Relaxed surfaces of Y4C7 (P21/c)

Miller indices refer to the conventional cell with roughly a = 3.7 Å, b = 13.7 Å, c = 6.5 Å, beta = 104.6°. A slab's termination, or an adsorbate's site, needn't be the most stable one. Unless it was free, the lattice is the bulk crystal's, which may come from another functional.

A (10-2) slab (42 C and 24 Y atoms), relaxed in RPBE:
66
Lattice="8.5902 0 0 0 13.8337 0 0 0 22.8932" pbc="T T F"
C 0.939 2.986 7.685
C 5.234 3.931 7.685
C 5.682 2.703 7.927
C 1.387 4.214 7.927
Y 3.219 2.2 8.076
Y 7.514 4.716 8.076
C 5.874 1.427 8.316
C 1.579 5.49 8.316
Y 0.02 0.85 8.569
Y 4.315 6.067 8.569
C 2.398 0.106 8.874
C 6.693 6.811 8.874
Y 0.794 7.626 9.102
C 3.453 8.312 9.135
C 7.748 12.438 9.135
Y 5.089 13.124 9.102
C 3.674 9.618 9.294
C 7.969 11.133 9.294
Y 6.105 9.054 9.411
Y 1.81 11.696 9.411
C 8.449 9.889 9.48
C 4.154 10.862 9.48
C 3.414 2.972 10.43
C 7.709 3.945 10.43
Y 5.757 2.292 10.733
C 8.206 2.746 10.704
C 3.911 4.171 10.704
Y 1.462 4.625 10.733
C 8.499 1.484 11.038
C 4.204 5.433 11.038
Y 2.547 0.769 11.182
Y 6.842 6.148 11.182
C 5.079 0 11.447
C 0.784 6.917 11.447
Y 3.316 7.686 11.711
Y 7.611 13.065 11.711
C 5.954 8.401 11.855
C 1.659 12.349 11.855
Y 0.105 9.209 12.161
C 6.247 9.663 12.189
C 1.952 11.088 12.189
Y 4.401 11.541 12.161
C 2.448 9.889 12.463
C 6.744 10.862 12.463
C 6.004 2.972 13.414
C 1.709 3.945 13.414
Y 8.348 2.137 13.483
Y 4.053 4.779 13.483
C 2.189 2.701 13.599
C 6.484 4.216 13.599
Y 5.069 0.71 13.791
C 2.41 1.396 13.758
C 6.705 5.521 13.758
Y 0.774 6.207 13.791
C 3.465 7.022 14.02
C 7.76 13.728 14.02
Y 5.843 7.767 14.324
Y 1.548 12.983 14.324
C 8.579 8.343 14.577
C 4.284 12.407 14.577
Y 2.644 9.117 14.817
Y 6.939 11.633 14.817
C 0.181 9.62 14.967
C 4.476 11.13 14.967
C 4.924 9.903 15.209
C 0.628 10.848 15.209

A (10-2) slab with N added as an adsorbate (42 C, 1 N and 24 Y atoms), relaxed in RPBE with the first 36 atoms held:
67
Lattice="8.5902 0 0 0 13.8337 0 0 0 22.8932" pbc="T T F"
C 0.939 2.986 6.435
C 5.234 3.931 6.435
C 5.682 2.703 6.677
C 1.387 4.214 6.677
Y 3.219 2.2 6.826
Y 7.514 4.716 6.826
C 5.874 1.427 7.066
C 1.579 5.49 7.066
Y 0.02 0.85 7.319
Y 4.315 6.067 7.319
C 2.398 0.106 7.624
C 6.693 6.811 7.624
Y 0.794 7.626 7.852
C 3.453 8.312 7.885
C 7.748 12.438 7.885
Y 5.089 13.124 7.852
C 3.674 9.618 8.044
C 7.969 11.133 8.044
Y 6.105 9.054 8.161
C 8.449 9.889 8.23
C 4.154 10.862 8.23
Y 1.81 11.696 8.161
C 3.414 2.972 9.18
C 7.709 3.945 9.18
Y 5.757 2.292 9.483
C 8.206 2.746 9.454
C 3.911 4.171 9.454
Y 1.462 4.625 9.483
C 8.499 1.484 9.788
C 4.204 5.433 9.788
Y 2.547 0.769 9.932
Y 6.842 6.148 9.932
C 5.079 0 10.197
C 0.784 6.917 10.197
Y 3.316 7.686 10.461
Y 7.611 13.065 10.461
C 1.675 12.353 10.621
C 5.938 8.386 10.658
Y 0.105 9.208 10.879
C 1.95 11.087 10.942
Y 4.4 11.548 10.884
C 6.242 9.653 10.975
C 2.448 9.879 11.2
C 6.744 10.859 11.218
C 6.001 2.979 12.146
Y 8.346 2.15 12.215
C 1.686 3.941 12.167
Y 4.051 4.656 12.242
C 6.519 4.216 12.316
C 2.18 2.703 12.354
Y 5.077 0.705 12.53
C 2.438 1.405 12.513
C 6.834 5.499 12.458
Y 0.709 6.179 12.496
C 3.356 7.008 12.8
C 7.764 13.735 12.774
Y 1.548 13.013 13.075
Y 6.017 7.829 13.173
C 4.282 12.388 13.326
C 0.011 8.337 13.359
Y 2.638 9.32 13.554
Y 6.956 11.65 13.57
N 4.118 6.464 13.699
C 0.188 9.621 13.733
C 4.511 11.123 13.726
C 4.974 9.899 13.979
C 0.656 10.85 13.958
